Relaxed crystal structures

FeWN2 (P-6m2), relaxed in r2SCAN:
{"group": "P-6m2", "cell": {"a": 2.857, "c": 5.556}, "sites": [["Fe", "1a", 0, 0, 0], ["W", "1b", 0, 0, 0.5], ["N", "2h", "1/3", "2/3", 0.2645]]}

FeWN2 (P63mc), relaxed in r2SCAN:
{"group": "P6_3mc", "cell": {"a": 2.862, "c": 11.044}, "sites": [["W", "2b", "1/3", "2/3", 0.25], ["Fe", "2b", "1/3", "2/3", 0.5003], ["N", "2a", 0, 0, 0.132], ["N", "2a", 0, 0, 0.368]]}

FeMoN2 (P63mc), relaxed in r2SCAN:
{"group": "P6_3mc", "cell": {"a": 2.856, "c": 10.981}, "sites": [["Mo", "2b", "1/3", "2/3", 0.25], ["Fe", "2b", "1/3", "2/3", 0.5009], ["N", "2a", 0, 0, 0.1315], ["N", "2a", 0, 0, 0.3686]]}

FeWN2 (P63mc), relaxed in r2SCAN:
{"group": "P6_3mc", "cell": {"a": 2.887, "c": 11.612}, "sites": [["W", "2b", "1/3", "2/3", 0.25], ["Fe", "2b", "1/3", "2/3", 0.4829], ["N", "2b", "1/3", "2/3", 0.6451], ["N", "2b", "1/3", "2/3", 0.8645]]}
